Relaxed structures: InAs/Al0.5625Ga0.4375As0.125Sb0.875 on InAs(001)

Each layer is strained to the substrate's lattice, and an alloy is one quasirandom cell.

A superlattice of the two layers (Al15As27Ga9In24Sb21), relaxed in r2SCAN:
96
Lattice="8.6069 0 0 0 8.6069 0 0 0 36.4798" pbc="T T T"
In 0.037 4.321 0.714
In 4.273 4.306 0.738
In 4.304 0 0.788
In 0.004 8.586 0.766
As 6.465 4.308 2.225
As 2.148 4.31 2.289
As 2.148 8.6 2.297
As 6.463 8.602 2.289
In 2.148 2.153 3.806
In 6.463 2.168 3.784
In 6.458 6.438 3.794
In 2.153 6.454 3.821
As 4.311 2.155 5.313
As 8.603 2.155 5.325
As 4.312 6.45 5.326
As 8.602 6.45 5.329
In -0.001 0 6.847
In 4.308 0.003 6.842
In 4.306 4.299 6.848
In 0.001 4.302 6.853
As 2.155 0 8.371
As 6.455 0 8.369
As 2.155 4.301 8.371
As 6.455 4.3 8.37
In 2.153 2.153 9.899
In 6.456 2.151 9.891
In 2.154 6.451 9.897
In 6.455 6.453 9.889
As 4.31 2.156 11.418
As 8.603 2.156 11.419
As 4.309 6.448 11.418
As 8.602 6.447 11.414
In 4.306 -0.001 12.93
In 8.604 8.603 12.929
In 4.322 4.302 12.952
In 8.589 4.303 12.953
As 2.153 4.302 14.447
As 2.151 8.605 14.441
As 6.455 4.304 14.515
As 6.455 8.604 14.456
In 2.146 2.15 15.959
In 6.459 2.121 16.012
In 2.15 6.454 15.959
In 6.455 6.484 16.018
As 0.025 2.132 17.53
As 4.276 2.123 17.529
As 0.028 6.474 17.529
As 4.273 6.478 17.533
Ga 0.011 4.303 18.806
Al 4.287 4.301 18.768
Al 0.104 0 18.861
Al 4.198 8.604 18.873
As 2.144 0.001 20.311
Sb 2.15 4.305 20.326
Sb 6.451 4.31 20.301
Sb 6.46 8.599 20.303
Ga 2.143 2.061 21.756
Al 6.456 2.15 21.826
Al 2.135 6.567 21.767
Al 6.47 6.457 21.857
Sb 0.02 2.135 23.339
Sb 4.276 2.139 23.327
Sb 4.28 6.466 23.341
Sb 0.022 6.463 23.4
Al 0.003 0.027 24.938
Al 4.295 0.004 24.893
Ga 0.02 4.266 24.904
Ga 4.282 4.297 24.856
Sb 6.433 0.027 26.448
Sb 2.174 4.284 26.433
Sb 6.431 4.274 26.422
Sb 2.169 0.026 26.461
Ga 2.156 6.447 27.927
Ga 6.359 2.142 28.028
Ga 2.242 2.166 28.015
Al 6.448 6.461 27.954
As 4.284 2.132 29.461
Sb 0.012 2.151 29.468
Sb 0.025 6.468 29.475
Sb 4.276 6.465 29.478
Al 4.204 0.11 30.945
Al 4.292 4.183 30.865
Al 0.116 0.015 31.044
Ga 0.005 4.301 30.971
As 2.185 0.039 32.438
Sb 6.437 0.023 32.431
Sb 6.431 4.286 32.446
Sb 2.171 4.284 32.457
Ga 2.154 2.063 33.925
Al 2.182 6.581 33.866
Al 6.46 2.146 34.007
Al 6.429 6.467 33.967
Sb 0.03 6.481 35.425
Sb 0.033 2.125 35.488
Sb 4.279 2.129 35.49
Sb 4.276 6.481 35.484
